Relaxed structures from a DFT study of a free-standing (101) film of 6 cation layers cut from polar orthorhombic (Pca21) HfO2; polar axis c, 1×2 cell, with 1 × (O²⁻ added on the positive face and O²⁻ taken off on the negative face) per 73 Å² cell

They can include metastable forms, forms that only their symmetry keeps from distorting, and reference structures, such as a clean host or a free molecule. Many lattices were held, and may come from another functional. Learned potentials proposed many of the starting structures, and made any amorphous part.

A film (24 Hf and 48 O atoms), relaxed in r2SCAN+rVV10:
72
Lattice="5.0147 0 0 0 14.5163 0 0 0 24.9" pbc="T T F"
O 0.486 9.253 7.024
O 1.619 12.793 7.185
O 4.819 2.961 7.719
O 2.401 1.58 7.835
O 2.38 5.905 7.877
Hf 1.228 10.951 7.869
Hf 1.242 0.032 8.027
O 2.709 9.44 8.047
Hf 1.354 7.834 8.09
Hf 0.985 4.407 8.302
O 4.999 6.222 8.364
O 4.462 11.441 8.635
O 4.386 14.463 8.763
Hf 3.809 2.066 9.208
O 2.521 3.82 9.518
Hf 3.519 5.764 9.682
O 0.408 8.704 9.742
O 2.004 14.066 9.746
O 2.635 7.617 9.804
Hf 3.66 9.692 9.782
O 2.078 11.254 9.79
Hf 3.664 12.853 9.986
O 5 4.285 10.088
O 0.621 1.785 10.204
O 4.471 11.265 11.065
O 2.956 1.865 11.334
Hf 1.415 3.477 11.405
O 2.246 5.551 11.399
O 4.562 6.627 11.394
Hf 1.301 7.622 11.468
Hf 1.347 0.336 11.563
O 2.679 9.338 11.585
O 4.583 13.9 11.573
Hf 1.315 10.993 11.823
O 2.315 12.826 11.781
O 0.349 9.213 12.491
O 0.585 2.062 12.682
Hf 3.654 5.688 13.041
O 2.782 3.683 13.14
O 0.365 4.588 13.061
O 2.287 7.356 13.269
Hf 3.673 12.944 13.345
O 2.337 0.192 13.412
Hf 3.716 1.769 13.425
Hf 3.629 8.995 13.525
O 2.71 10.908 13.542
O 0.38 11.91 13.491
O 4.656 7.204 14.123
O 4.695 0.09 14.277
Hf 1.272 3.754 14.655
O 2.767 5.441 15.036
O 4.612 2.736 15.081
Hf 1.314 11.015 15.137
O 2.29 1.957 15.227
O 2.239 8.993 15.242
O 4.642 9.825 15.227
O 2.677 12.803 15.182
Hf 1.292 7.142 15.408
Hf 1.338 14.504 15.513
O 0.513 5.186 15.907
O 0.319 12.706 16.101
Hf 3.749 1.926 16.763
Hf 3.777 5.646 16.781
O 4.917 7.546 16.838
Hf 3.642 9.218 16.888
O 2.269 10.928 16.889
O 0.443 1.043 16.974
Hf 3.615 12.465 17.026
O 2.511 7.186 17.123
O 2.936 14.458 17.115
O 3.49 3.79 17.512
O 4.443 10.731 17.876

A film (24 Hf and 48 O atoms), relaxed in r2SCAN+rVV10:
72
Lattice="5.0147 0 0 0 14.5163 0 0 0 25" pbc="T T F"
O 1.678 12.944 7.024
O 4.317 0.656 7.597
O 1.912 2.04 7.819
O 4.344 3.476 7.906
O 2.069 9.4 7.927
Hf 1.104 0.113 8.017
O 2.106 5.668 8.141
O 4.401 10.648 8.131
Hf 1.187 11.378 8.085
Hf 1.173 3.865 8.331
O 4.624 6.589 8.29
Hf 1.293 7.576 8.352
Hf 3.665 1.897 9.042
O 0.38 13.056 9.181
Hf 3.584 9.556 9.629
Hf 3.628 5.577 9.709
O 2.607 14.504 9.658
O 2.62 3.676 9.817
O 2.263 11.27 9.823
O 0.397 1.305 9.912
O 2.63 7.526 9.867
O 0.348 8.579 9.916
O 0.199 4.286 10.173
Hf 3.716 12.842 10.19
O 4.59 11.079 10.828
Hf 1.371 0.338 11.469
O 2.811 1.869 11.504
O 2.324 5.573 11.521
O 4.626 6.524 11.473
Hf 1.504 3.587 11.603
Hf 1.313 7.597 11.581
O 2.701 9.338 11.598
Hf 1.313 10.943 11.848
O 2.272 12.841 11.804
O 4.579 13.847 11.759
O 0.434 2.029 12.478
O 0.386 9.215 12.61
Hf 3.7 5.717 13.15
O 2.807 3.715 13.325
O 0.417 4.602 13.261
O 2.338 7.38 13.365
O 2.248 0.201 13.466
Hf 3.687 1.759 13.464
O 0.294 11.848 13.476
Hf 3.621 12.985 13.458
Hf 3.632 9.034 13.583
O 2.685 10.934 13.582
O 4.702 7.236 14.193
O 4.619 0.117 14.393
Hf 1.31 3.809 14.871
O 4.663 2.722 15.135
O 2.778 5.526 15.171
Hf 1.27 11.033 15.17
O 2.29 1.964 15.307
O 2.219 9.024 15.307
O 4.606 9.856 15.311
O 2.596 12.822 15.257
Hf 1.289 7.188 15.512
Hf 1.308 0.016 15.565
O 0.525 5.228 16.099
O 0.244 12.703 16.107
Hf 3.753 1.924 16.815
Hf 3.761 5.703 16.914
O 4.898 7.599 16.919
O 2.219 10.95 16.937
Hf 3.599 9.255 16.974
O 0.441 1.043 17.065
Hf 3.572 12.48 17.095
O 2.922 14.473 17.177
O 2.5 7.258 17.256
O 3.44 3.803 17.538
O 4.382 10.773 17.976

A film (24 Hf and 48 O atoms), relaxed in r2SCAN+rVV10:
72
Lattice="5.0147 0 0 0 14.5163 0 0 0 24.9" pbc="T T F"
O 1.562 13.419 7.024
O 4.171 8.625 7.648
O 4.999 2.223 7.77
O 2.658 5.205 7.793
O 1.793 9.787 7.85
O 2.444 2.207 7.9
Hf 0.875 7.966 8.139
Hf 1.122 11.783 8.065
Hf 1.274 0.565 8.156
Hf 1.196 3.944 8.25
O 4.201 11.459 8.291
O 0.238 5.953 8.446
Hf 3.494 9.646 9.298
O 0.582 13.426 9.346
O 2.906 0.161 9.489
Hf 3.748 2.141 9.474
Hf 3.547 5.673 9.549
O 2.497 7.507 9.561
O 2.466 3.794 9.821
O 2.18 11.355 9.771
O 0.242 8.663 9.905
O 0.583 1.369 10.002
O 4.929 3.919 10.02
Hf 3.791 12.816 10.059
O 4.587 11.161 10.832
O 2.247 5.593 11.427
O 4.613 6.491 11.355
Hf 1.327 7.593 11.386
O 2.712 9.306 11.381
Hf 1.386 0.245 11.493
O 2.841 1.914 11.473
Hf 1.397 3.579 11.585
Hf 1.35 10.925 11.731
O 2.337 12.866 11.693
O 4.578 13.922 11.743
O 0.455 2.003 12.503
O 0.425 9.214 12.515
Hf 3.658 5.737 13.027
O 2.766 3.72 13.246
O 0.367 4.58 13.181
O 2.33 7.398 13.216
O 2.256 0.192 13.426
Hf 3.651 9.029 13.42
O 2.721 10.923 13.446
O 0.357 11.884 13.396
Hf 3.663 12.965 13.376
Hf 3.687 1.755 13.462
O 4.682 7.229 14.083
O 4.615 0.118 14.37
Hf 1.298 3.809 14.803
O 4.643 2.733 15.094
O 2.756 5.538 15.063
Hf 1.294 11.009 15.057
O 2.232 9.02 15.175
O 4.615 9.85 15.188
O 2.621 12.794 15.171
O 2.278 1.964 15.256
Hf 1.278 7.202 15.385
Hf 1.311 14.503 15.531
O 0.516 5.236 16.005
O 0.266 12.685 16.04
Hf 3.743 1.92 16.769
Hf 3.746 5.714 16.806
O 4.898 7.592 16.808
Hf 3.603 9.242 16.85
O 2.222 10.925 16.837
O 0.433 1.04 17.015
Hf 3.581 12.45 17.009
O 2.494 7.274 17.137
O 2.914 14.452 17.108
O 3.423 3.815 17.453
O 4.386 10.749 17.876
